Relaxed structures from a DFT study of these cases:
- an O vacancy with added 2 H near the interface of amorphous Al2O3 on amorphous InGa3Zn2O8
- an O vacancy near the interface of amorphous Al2O3 on amorphous InGa3Zn2O8

They can include metastable forms and reference structures, such as a clean host or a free molecule. Learned potentials proposed many of the starting structures, and made any amorphous part.

A periodic cell (Al52Ga30H2In10O157Zn20, charge +3, net moment 1 μB), relaxed in r2SCAN:
271
Lattice="11 0 0 0 11 0 0 0 25.3497" pbc="T T T"
Ga 8.338 3.824 0.189
O 7.798 9.356 0.231
O 0.276 9.889 0.281
In 2.518 3.881 0.382
Zn 7.29 0.26 0.559
Zn 3.612 0.653 0.655
O 5.583 7.183 0.762
Ga 5.536 5.22 0.946
Ga 9.549 9.102 0.889
Ga 3.415 7.303 1.016
O 8.898 5.4 1.139
O 5.784 3.178 1.197
O 3.672 5.428 1.187
In 10.914 6.17 1.164
O 1.488 7.688 1.227
O 9.012 2.769 1.577
Zn 10.954 2.869 1.64
O 0.399 0.986 1.737
O 2.985 2.279 1.655
O 3.3 10.1 1.75
Zn 1.453 9.674 1.872
O 8.982 10.496 2.136
O 6.237 0.348 2.199
O 0.71 4.503 2.338
O 9.833 7.762 2.289
Ga 6.033 2.097 2.613
Zn 8.259 6.389 2.696
O 5.985 5.474 2.808
O 3.898 7.785 2.823
Ga 10.292 0.366 3.07
O 7.24 7.95 3.145
Zn 8.711 3.686 3.172
Ga 5.598 7.247 3.347
Ga 2.783 1.963 3.418
In 7.277 9.974 3.4
Ga 3.861 9.858 3.464
O 0.376 9.821 3.584
Zn 4.673 4.542 3.812
O 4.61 2.512 3.853
O 7.263 2.505 3.945
Ga 10.643 8.106 3.899
Ga 1.225 4.803 4.059
O 0.865 6.733 4.119
O 2.874 0.331 4.172
O 10 1.784 4.25
O 8.764 5.225 4.255
Zn 2.756 7.142 4.345
O 5.424 9.755 4.416
O 1.72 2.917 4.559
O 3.062 5.198 4.686
O 8.558 10.669 4.921
Ga 8.291 1.508 5.149
O 2.958 8.895 5.103
Zn 1.583 10.304 5.101
O 5.214 7.205 5.221
Ga 5.438 2.418 5.539
O 5.821 4.249 5.571
O 9.963 8.048 5.607
Zn 10.802 2.787 5.738
O 0.487 4.648 5.831
In 7.798 4.763 6.023
Ga 4.644 8.845 5.983
O 6.655 1.187 6.16
Zn 10.887 6.413 6.262
O 8.814 2.886 6.424
Zn 4.876 5.816 6.415
In 2.428 3.866 6.484
In 9.117 9.634 6.644
O 0.556 10.36 6.696
O 4.035 2.471 6.771
O 4.596 10.409 7.057
O 9.134 5.87 7.341
O 7.14 9.092 7.297
O 0.973 2.471 7.433
H 8.677 6.721 7.41
Ga 6.383 10.782 7.402
O 1.219 7.116 7.495
Zn 1.613 0.636 7.68
O 3.523 5.194 7.74
O 6.367 5.638 7.846
O 4.285 7.987 7.829
Ga 0.82 8.833 7.771
O 8.815 0.298 7.981
Ga 4.473 1.875 8.444
In 8.035 2.237 8.396
O 10.092 9.013 8.556
O 6.139 1.137 8.745
Zn 2.77 6.886 8.679
Ga 3.92 9.742 8.736
In 6.216 7.735 8.845
O 3.158 0.721 8.891
Ga 5.009 4.9 8.913
O 2.074 9.471 8.907
Ga 0.343 2.76 9.179
Zn 9.164 5.277 9.261
O 9.599 3.362 9.458
Ga 9.625 10.849 9.64
O 0.207 0.918 9.713
O 4.53 3.277 9.678
O 5.553 9.629 9.691
O 7.998 7.088 9.836
O 1.615 3.886 9.916
O 4.954 6.323 10.036
Ga 9.642 7.96 10.039
Zn 1.901 0.064 10.332
O 10.45 6.352 10.253
O 8.27 0.945 10.491
Zn 6.344 0.201 10.585
O 2.372 6.965 10.725
Ga 3.1 3.253 10.895
O 9.811 9.518 11.042
In 0.973 5.414 11.283
O 3.039 9.833 11.264
O 2.449 1.67 11.545
In 9.287 2.294 11.708
Ga 4.235 6.502 11.745
Zn 7.62 6.533 11.734
O 5.339 1.075 11.999
O 3.462 4.686 12.027
Ga 2.189 8.42 11.992
O 10.677 3.777 12.097
O 8.265 4.712 12.126
H 9.259 4.704 12.066
O 5.92 7.116 12.364
Zn 3.807 0.073 12.543
O 10.394 0.921 12.874
Ga 1.19 1.336 12.911
O 8.403 7.967 12.92
Ga 9.83 9.167 12.911
O 0.586 8.338 12.983
O 3.413 7.553 13.088
O 0.77 5.655 13.336
Ga 6.208 1.888 13.371
O 8.076 2.153 13.512
O 6.05 3.727 13.512
O 2.108 10.892 13.541
Ga 6.652 8.356 13.574
Zn 4.18 4.212 13.749
Al 7.829 4.142 13.836
O 6.479 10.154 13.776
Al 0.139 4.098 13.896
O 1.316 2.766 13.963
Al 0.748 7.099 14.306
O 9.699 10.024 14.523
O 9.497 4.067 14.598
Ga 9.473 0.917 14.669
O 7.484 5.665 14.759
Al 3.761 7.557 14.921
O 4.22 5.752 15.003
O 5.518 1.45 15.079
O 5.793 7.669 15.125
O 3.498 9.338 15.184
Al 2.125 10.454 15.245
O 10.339 7.289 15.304
Al 6.437 10.913 15.347
O 3.305 3.472 15.449
O 2.104 6.873 15.351
Al 5.886 5.851 15.642
Al 8.779 6.514 15.73
Al 1.501 2.553 15.783
O 0.837 4.322 15.765
Al 2.54 5.166 15.837
O 8.04 0.452 15.899
O 10.557 1.947 15.867
O 2.329 1.011 16.014
Al 10.006 8.985 16.024
O 0.744 9.644 16.042
O 8.313 8.233 16.113
Al 4.791 2.75 16.162
Al 9.808 3.59 16.396
O 5.853 4.163 16.432
O 5.806 9.838 16.564
Al 6.667 8.252 16.775
O 9.024 5.209 16.927
Al 4.159 9.367 16.863
O 8.128 2.905 16.96
O 4.109 7.639 17.041
O 6.738 6.398 17.188
Al 7.35 4.458 17.375
Al 8.013 1.248 17.499
O 4.377 1.988 17.65
O 2.639 5.295 17.586
O 2.932 10.252 17.617
O 1.614 2.615 17.737
Al 1.205 9.643 17.79
Al 2.746 1.08 17.907
O 10.262 9.141 18.071
O 10.392 3.498 18.18
Al 2.917 6.964 18.151
O 6.597 0.643 18.344
O 1.479 7.98 18.253
Al 1.288 4.355 18.377
O 9.442 0.843 18.454
Al 10.996 1.834 18.525
O 6.943 8.557 18.502
O 0.972 0.25 18.562
O 0.212 5.748 18.582
Al 9.55 5.08 18.957
Al 7.337 6.852 18.965
Al 10.839 7.448 18.97
O 7.586 4.807 19.093
O 9.086 6.887 19.089
Al 5.204 1.583 19.207
Al 9.539 10.279 19.326
Al 6.451 10.074 19.429
O 4.763 9.375 19.576
O 3.462 0.975 19.653
O 3.536 6.798 19.772
O 6.04 2.922 20.129
O 1.985 4.259 20.076
O 6.038 6.462 20.112
O 0.553 1.926 20.233
O 8.057 10.153 20.225
Al 1.069 0.176 20.464
Al 6.217 4.712 20.53
O 5.761 0.467 20.625
Al 4.966 7.858 20.6
O 2.185 9.765 20.576
O 9.874 4.711 20.673
O 0.266 7.504 20.689
O 10.535 10.325 20.748
Al 3.862 10.504 20.652
Al 3.029 5.511 20.844
Al 1.397 3.038 21.241
O 4.457 4.614 21.405
Al 6.653 1.816 21.471
Al 1.807 8.166 21.526
O 6.311 8.686 21.524
Al 0.131 5.83 21.552
O 8.332 2.346 21.946
O 1.885 6.266 21.944
O 3.671 8.205 21.873
Al 7.706 9.603 21.876
O 7.263 4.877 22.029
Al 8.945 4.203 22.124
O 2.766 2.444 22.247
O 1.075 0.424 22.264
O 0.512 3.996 22.385
O 3.986 10.933 22.474
Al 4.209 3.38 22.648
Al 10.708 10.181 22.573
O 9.178 9.057 22.706
O 5.695 2.439 22.839
O 9.859 6.016 22.787
O 7.196 0.112 22.851
Al 2.555 0.819 23.03
O 0.903 8.844 23.037
Al 6.636 5.756 23.436
Al 8.547 1.392 23.453
O 5.069 6.401 23.471
Al 9.302 7.47 23.527
Al 4.247 7.905 23.482
Al 5.457 10.788 23.48
O 10.03 0.477 23.877
O 9.323 3.715 23.917
Al 0.083 3.959 24.049
O 7.635 7.107 24.031
O 5.431 9.133 24.123
O 4.102 3.462 24.416
O 2.169 0.535 24.693
Al 5.759 2.604 24.744
O 2.935 8.002 24.662
O 6.672 4.563 24.813
Al 1.116 8.389 24.775
O 5.242 0.821 24.92
O 7.574 1.944 24.851
O 0.961 5.157 24.988
O 10.313 7.71 24.978
Al 6.604 8.166 25.046
O 0.587 2.594 25.062
Al 0.452 0.742 25.205

A periodic cell (Al52Ga30H2In10O157Zn20, charge +3, net moment 1 μB), relaxed in r2SCAN:
271
Lattice="11 0 0 0 11 0 0 0 25.3497" pbc="T T T"
Ga 8.407 3.752 0.132
O 7.837 9.345 0.246
O 0.338 9.839 0.273
In 2.567 3.827 0.354
Zn 7.481 0.303 0.686
Zn 3.655 0.632 0.709
O 5.605 7.117 0.729
Ga 9.6 9.075 0.866
Ga 5.677 5.201 0.954
O 8.957 5.307 1.15
Ga 3.493 7.264 1.055
O 5.848 3.197 1.205
In 10.975 6.137 1.19
O 3.745 5.316 1.344
O 1.555 7.639 1.252
O 9.129 2.662 1.472
Zn 0.077 2.818 1.622
O 0.481 0.933 1.707
O 3.05 2.296 1.72
O 3.363 10.058 1.791
Zn 1.508 9.628 1.878
O 9.024 10.488 2.115
O 6.375 0.472 2.301
O 9.87 7.753 2.261
O 0.747 4.469 2.37
Zn 8.298 6.419 2.613
Ga 6.121 2.224 2.7
O 6.009 5.435 2.877
O 3.963 7.702 2.858
Ga 10.36 0.336 3.042
Zn 8.916 3.71 2.993
O 7.258 7.939 3.095
Zn 4.253 4.622 3.244
In 7.313 9.957 3.426
Ga 2.852 1.99 3.496
Ga 5.656 7.202 3.469
Ga 3.898 9.857 3.518
O 0.418 9.791 3.576
O 4.664 2.693 3.89
Ga 10.62 8.098 3.909
O 7.396 2.741 3.96
Ga 1.175 4.814 4.118
O 9.022 5.253 4.079
O 0.85 6.722 4.087
O 2.925 0.348 4.203
O 10.054 1.776 4.173
Zn 2.696 7.182 4.321
O 5.474 9.691 4.42
O 1.746 2.945 4.602
O 3.092 5.241 4.697
O 8.586 10.687 4.926
Ga 8.318 1.524 5.067
O 3.009 8.899 5.079
Zn 1.616 10.313 5.123
O 5.361 7.188 5.327
Ga 5.429 2.6 5.611
O 9.877 8.021 5.571
Zn 10.872 2.692 5.723
In 7.999 4.634 5.71
O 0.458 4.645 5.875
O 6.623 1.244 6.023
Ga 4.689 8.817 6.037
O 6.033 4.279 6.071
Zn 4.689 5.688 6.176
Zn 10.82 6.421 6.325
O 8.91 2.796 6.385
In 2.365 3.879 6.594
O 0.471 10.323 6.627
In 9.062 9.632 6.688
O 3.99 2.525 6.778
O 4.474 10.482 6.964
O 8.995 5.838 7.217
H 8.54 6.693 7.18
O 7.005 9.214 7.222
Ga 6.241 10.889 7.274
O 1.328 7.092 7.367
O 0.935 2.451 7.465
O 3.609 5.231 7.713
Ga 0.797 8.772 7.697
Zn 1.467 0.571 7.765
O 4.254 8.066 7.829
O 8.897 0.249 8.117
In 8.055 2.188 8.33
O 10.061 8.7 8.357
Ga 4.415 1.985 8.486
O 6.107 1.233 8.655
Ga 3.812 9.879 8.665
O 6.645 5.653 8.757
Zn 2.73 6.897 8.769
O 1.964 9.642 8.773
O 3.119 0.807 8.91
Ga 4.955 5.03 9.049
In 6.082 7.911 8.964
Zn 8.534 5.161 9.121
Ga 0.256 2.827 9.19
O 9.491 3.388 9.437
O 4.432 3.374 9.725
O 5.359 9.793 9.689
Ga 9.564 0 9.85
O 0.167 1.008 9.764
O 1.497 4.037 9.859
Ga 9.492 8.053 9.948
O 4.411 6.523 10.042
O 7.701 7.969 10.172
Zn 1.849 0.135 10.36
O 9.674 6.253 10.383
O 1.645 7.1 10.538
Zn 6.27 0.257 10.555
O 8.159 1.031 10.581
Ga 2.943 3.4 10.896
O 9.97 9.561 10.999
In 0.475 5.479 11.169
O 2.886 9.81 11.242
O 2.372 1.772 11.515
In 9.144 2.473 11.74
Zn 7.884 6.598 11.664
H 6.985 4.312 11.88
Ga 4.384 6.429 11.889
Ga 2.057 8.332 11.876
O 5.268 1.037 12.032
O 10.751 3.675 12.067
O 7.924 4.493 12.068
O 3.522 4.709 12.068
O 6.074 6.941 12.39
Zn 3.696 0.058 12.489
O 10.296 1.001 12.844
Ga 1.089 1.435 12.851
Ga 9.868 9.207 12.891
O 3.395 7.547 12.969
O 8.502 7.939 13.001
O 0.584 8.386 13.056
O 0.608 5.697 13.273
Ga 6.143 1.819 13.408
O 2.014 10.988 13.505
O 8.003 2.131 13.597
O 5.97 3.663 13.577
Ga 6.73 8.301 13.574
Zn 4.085 4.112 13.784
O 6.532 10.101 13.786
Al 0.122 4.105 13.854
Al 7.779 4.069 13.924
O 1.33 2.802 13.976
Al 0.683 7.094 14.302
O 9.708 10.047 14.512
Ga 9.449 0.931 14.649
O 9.485 4.037 14.565
O 7.472 5.627 14.78
Al 3.722 7.537 14.831
O 4.197 5.733 14.968
O 5.504 1.392 15.127
O 5.768 7.645 15.086
O 3.426 9.324 15.11
Al 2.054 10.467 15.173
O 2.086 6.84 15.277
O 10.331 7.288 15.372
Al 6.465 10.872 15.351
O 3.287 3.45 15.498
Al 5.856 5.832 15.632
Al 8.759 6.518 15.743
Al 1.489 2.532 15.787
O 0.811 4.322 15.783
Al 2.519 5.162 15.838
O 8.056 0.416 15.923
O 10.56 1.939 15.858
O 2.318 0.98 16.024
Al 9.981 8.998 16.016
O 0.725 9.65 16.045
O 8.273 8.241 16.087
Al 4.79 2.721 16.183
Al 9.839 3.591 16.382
O 5.842 4.147 16.442
O 5.774 9.817 16.548
Al 6.626 8.234 16.762
Al 4.114 9.36 16.766
O 8.138 2.894 16.935
O 9.031 5.198 16.919
O 4.1 7.639 17.007
O 6.733 6.387 17.175
Al 7.358 4.444 17.359
Al 8.034 1.241 17.499
O 2.641 5.305 17.58
O 2.955 10.222 17.64
O 4.374 1.971 17.674
O 1.616 2.597 17.745
Al 1.212 9.633 17.778
Al 2.751 1.048 17.912
O 10.262 9.131 18.086
O 10.395 3.481 18.183
Al 2.936 6.971 18.152
O 1.484 7.968 18.245
O 6.611 0.633 18.337
Al 1.304 4.343 18.373
O 9.448 0.836 18.484
Al 0.009 1.823 18.544
O 6.947 8.548 18.482
O 0.987 0.232 18.575
O 0.225 5.728 18.602
Al 7.349 6.847 18.947
Al 9.56 5.059 18.954
Al 10.849 7.435 18.967
O 7.6 4.785 19.079
O 9.095 6.867 19.084
Al 5.212 1.566 19.218
Al 9.551 10.263 19.345
Al 6.474 10.076 19.392
O 3.476 0.946 19.677
O 4.824 9.351 19.651
O 3.562 6.794 19.77
O 6.059 2.909 20.13
O 2.031 4.231 20.061
O 6.064 6.444 20.103
O 8.061 10.09 20.236
O 0.583 1.905 20.252
Al 1.101 0.154 20.476
Al 6.25 4.698 20.516
O 5.799 0.458 20.628
Al 5.01 7.833 20.641
O 2.214 9.738 20.595
O 9.895 4.681 20.671
O 0.282 7.491 20.689
Al 3.891 10.479 20.676
Al 3.061 5.494 20.827
O 10.553 10.32 20.766
Al 1.456 3.017 21.235
O 4.488 4.6 21.399
Al 6.672 1.806 21.466
Al 0.157 5.808 21.536
Al 1.841 8.134 21.525
O 6.35 8.575 21.638
O 8.357 2.3 21.948
O 1.912 6.243 21.925
O 3.697 8.169 21.898
Al 7.725 9.546 21.893
O 7.302 4.85 22.017
Al 8.974 4.155 22.111
O 1.122 0.39 22.287
O 2.814 2.423 22.265
O 0.578 3.989 22.371
O 4.039 10.905 22.495
Al 4.255 3.373 22.649
Al 10.75 10.141 22.58
O 9.219 9.025 22.718
O 5.731 2.421 22.848
O 9.904 5.987 22.79
O 7.225 0.056 22.877
Al 2.608 0.792 23.044
O 0.949 8.804 23.048
Al 8.565 1.314 23.439
Al 6.69 5.741 23.424
O 5.113 6.354 23.47
Al 9.35 7.437 23.532
Al 4.298 7.863 23.494
Al 5.494 10.761 23.533
O 10.066 0.437 23.89
O 9.394 3.679 23.885
Al 0.147 3.943 24.03
O 7.685 7.081 24.061
O 5.442 9.107 24.18
O 4.162 3.475 24.423
O 2.239 0.507 24.713
O 2.987 7.91 24.686
O 7.612 1.911 24.839
Al 5.8 2.572 24.75
O 6.752 4.537 24.794
Al 1.172 8.33 24.779
O 5.256 0.82 24.95
O 0.676 2.567 25.032
O 1.023 5.125 25.005
O 10.369 7.658 24.984
Al 6.646 8.152 25.059
Al 0.51 0.698 25.187

A periodic cell (Al52Ga30H2In10O157Zn20, charge +4), relaxed in r2SCAN:
271
Lattice="11 0 0 0 11 0 0 0 25.3497" pbc="T T T"
Ga 8.348 3.816 0.177
O 7.815 9.345 0.229
O 0.307 9.865 0.267
In 2.57 3.882 0.384
Zn 7.311 0.26 0.516
Zn 3.616 0.65 0.684
O 5.604 7.172 0.705
Ga 9.585 9.084 0.873
Ga 5.573 5.223 0.976
O 8.938 5.396 1.042
Ga 3.457 7.312 1.023
In 10.965 6.156 1.15
O 5.836 3.199 1.204
O 3.709 5.433 1.172
O 1.528 7.677 1.205
O 9.151 2.722 1.448
Zn 0.104 2.838 1.621
O 0.465 0.946 1.731
O 3.032 2.291 1.69
O 3.337 10.07 1.751
Zn 1.482 9.661 1.88
O 9.06 10.464 2.122
O 6.361 0.416 2.215
O 9.899 7.74 2.275
O 0.753 4.504 2.355
Ga 6.13 2.155 2.648
Zn 8.295 6.384 2.596
O 6.015 5.497 2.846
O 3.934 7.76 2.848
Ga 10.365 0.321 3.082
Zn 8.971 3.586 3.076
O 7.296 7.921 3.142
Ga 5.638 7.279 3.425
In 7.343 9.958 3.358
Ga 2.867 1.976 3.463
Ga 3.856 9.836 3.485
O 0.455 9.806 3.624
O 4.709 2.528 3.914
O 7.419 2.605 3.923
Zn 4.732 4.563 3.887
Ga 10.709 8.088 3.896
O 9.006 5.201 4.048
Ga 1.27 4.816 4.086
O 2.903 0.332 4.181
O 10.077 1.797 4.214
O 0.952 6.742 4.173
O 5.481 9.691 4.335
Zn 2.848 7.153 4.455
O 1.777 2.926 4.587
O 3.11 5.19 4.727
O 8.65 10.668 4.864
Ga 8.348 1.49 5.105
O 3.034 8.941 5.149
Zn 1.635 10.366 5.232
O 5.237 7.198 5.289
Ga 5.483 2.403 5.628
O 9.975 8.001 5.585
Zn 0.001 2.663 5.737
O 5.978 4.242 5.654
In 8.004 4.647 5.709
O 0.512 4.641 5.863
Ga 4.775 8.929 5.99
O 6.75 1.194 6.154
Zn 10.985 6.44 6.294
O 8.923 2.834 6.413
Zn 5.069 5.791 6.516
In 2.456 3.932 6.554
In 9.157 9.606 6.596
O 0.478 10.419 6.74
O 4.086 2.58 6.829
H 8.601 6.772 6.993
O 4.719 10.567 6.985
O 9.012 5.907 7.144
O 7.124 9.012 7.125
O 1.076 2.471 7.517
O 1.212 7.199 7.601
Ga 6.515 10.79 7.558
O 3.534 5.323 7.741
O 4.301 8.159 7.841
Ga 0.845 8.931 7.819
O 8.57 0.158 8.001
O 6.349 5.627 8.114
Zn 1.506 0.595 8.325
In 8.199 2.203 8.314
Ga 4.532 2.059 8.511
O 10.102 9.116 8.624
Ga 3.971 9.942 8.619
O 6.269 1.518 8.713
Zn 2.812 7.046 8.759
In 6.211 7.819 8.778
O 2.122 9.719 8.851
Ga 0.222 2.959 9.131
Ga 4.873 5.062 9.064
Zn 8.937 5.491 9.099
O 3.452 0.782 9.179
O 9.45 3.594 9.237
O 5.804 9.928 9.39
O 0.009 1.126 9.609
Ga 9.625 10.869 9.641
O 4.4 3.434 9.773
O 1.457 4.109 9.899
O 7.909 7.211 9.856
O 4.701 6.594 10.034
Ga 9.577 8.047 10.067
O 10.297 6.405 10.2
O 8.321 1.089 10.413
Zn 6.467 0.402 10.507
O 2.209 7.222 10.803
Ga 2.895 3.465 10.906
O 9.667 9.588 11.09
Zn 3.572 0.514 11.167
In 0.846 5.642 11.288
O 3.575 9.662 11.512
O 2.314 1.877 11.56
Zn 7.519 6.551 11.701
In 9.263 2.29 11.78
Ga 4.072 6.688 11.784
O 5.358 1.046 11.915
O 10.555 3.847 12.046
H 9.128 4.713 12.004
O 3.35 4.86 12.03
O 8.135 4.737 12.108
Ga 2.123 8.692 12.145
O 5.833 7.14 12.397
O 10.292 0.872 12.909
Ga 1.14 1.216 12.873
O 8.375 7.933 12.945
Ga 9.778 9.185 12.937
O 0.466 8.289 12.967
O 3.288 7.6 13.211
Ga 6.077 1.911 13.336
Zn 4.368 9.85 13.279
O 0.743 5.631 13.356
O 1.862 10.635 13.405
O 7.953 2.163 13.493
O 5.935 3.741 13.518
Zn 4.091 4.303 13.711
Ga 6.692 8.198 13.688
Al 0.057 4.074 13.843
Al 7.736 4.13 13.81
O 1.159 2.682 13.917
O 6.25 10.014 13.852
Al 0.714 7.087 14.316
O 9.417 4.051 14.575
O 9.589 9.989 14.567
Ga 9.397 0.879 14.695
O 7.408 5.647 14.758
O 5.404 1.404 15.03
O 3.531 9.392 14.985
O 4.138 5.758 15.071
Al 3.696 7.593 15.107
O 5.746 7.614 15.198
Al 2.097 10.392 15.189
O 10.29 7.239 15.302
O 3.221 3.453 15.382
O 2.02 6.869 15.433
Al 6.281 10.88 15.427
Al 1.411 2.514 15.716
O 0.756 4.279 15.733
Al 5.818 5.792 15.672
Al 8.747 6.448 15.704
Al 2.455 5.128 15.813
O 7.91 0.427 15.879
O 2.253 0.983 15.895
O 10.471 1.907 15.879
Al 9.957 8.924 16.026
O 0.711 9.556 15.986
Al 4.699 2.723 16.11
O 8.253 8.163 16.093
Al 9.751 3.558 16.375
O 5.797 4.102 16.423
O 5.71 9.765 16.641
Al 6.633 8.197 16.783
O 8.963 5.169 16.927
O 8.082 2.864 16.967
O 3.973 7.68 17.067
O 6.655 6.333 17.227
Al 7.29 4.402 17.382
Al 7.952 1.204 17.497
O 2.857 10.234 17.462
O 4.335 1.93 17.601
O 2.581 5.221 17.562
Al 4.283 9.328 17.582
O 1.565 2.561 17.681
Al 1.152 9.604 17.721
Al 2.693 1.048 17.826
O 10.202 9.105 18.028
Al 2.788 6.885 18.121
O 10.371 3.476 18.163
O 1.424 7.975 18.29
O 6.558 0.577 18.357
O 9.412 0.818 18.409
Al 1.223 4.298 18.352
O 0.924 0.196 18.518
Al 10.962 1.795 18.479
O 6.887 8.487 18.52
O 0.183 5.732 18.551
Al 9.525 5.047 18.932
Al 7.296 6.774 18.975
Al 10.786 7.42 18.98
O 7.553 4.748 19.102
O 9.043 6.845 19.091
Al 5.171 1.528 19.178
Al 9.55 10.278 19.298
O 4.647 9.338 19.373
Al 6.462 9.97 19.543
O 3.399 0.919 19.592
O 3.506 6.745 19.718
O 1.956 4.221 20.042
O 6.007 6.388 20.136
O 0.54 1.89 20.186
O 6.034 2.812 20.151
O 8.089 10.213 20.225
Al 1.079 0.146 20.421
Al 6.197 4.614 20.534
Al 4.914 7.772 20.524
O 5.637 0.363 20.587
O 9.88 4.691 20.646
O 2.194 9.736 20.561
O 0.228 7.461 20.698
O 10.557 10.274 20.715
Al 3.855 10.505 20.659
Al 3.015 5.456 20.811
Al 1.393 2.989 21.207
O 6.288 8.801 21.2
O 4.436 4.547 21.369
Al 6.658 1.661 21.516
Al 0.135 5.785 21.55
Al 1.788 8.145 21.503
O 3.696 8.203 21.811
O 8.34 2.326 21.902
O 1.897 6.251 21.914
Al 7.691 9.623 21.859
O 7.26 4.836 22.016
Al 8.933 4.172 22.061
O 1.067 0.414 22.23
O 2.761 2.41 22.226
O 0.537 3.974 22.355
Al 10.701 10.176 22.549
O 3.956 10.906 22.482
Al 4.211 3.33 22.632
O 7.084 0.105 22.74
O 9.156 9.043 22.687
O 5.686 2.386 22.835
O 9.856 5.936 22.809
Al 2.534 0.798 23.026
O 0.902 8.831 23.015
Al 6.637 5.736 23.412
O 5.077 6.387 23.362
Al 4.25 7.883 23.439
Al 8.76 1.674 23.512
Al 9.321 7.441 23.504
Al 5.432 10.797 23.483
O 10.066 0.502 23.879
O 9.366 3.535 23.86
Al 0.133 3.924 24.025
O 7.635 7.109 23.965
O 5.483 9.099 24.016
O 4.12 3.436 24.403
O 2.965 7.999 24.638
O 2.198 0.495 24.692
Al 5.771 2.585 24.739
O 7.576 1.951 24.826
O 6.698 4.564 24.794
Al 1.145 8.384 24.76
O 5.259 0.795 24.949
O 0.666 2.566 25.032
O 0.985 5.127 24.973
O 10.335 7.693 24.951
Al 6.63 8.165 25.01
Al 0.488 0.709 25.21
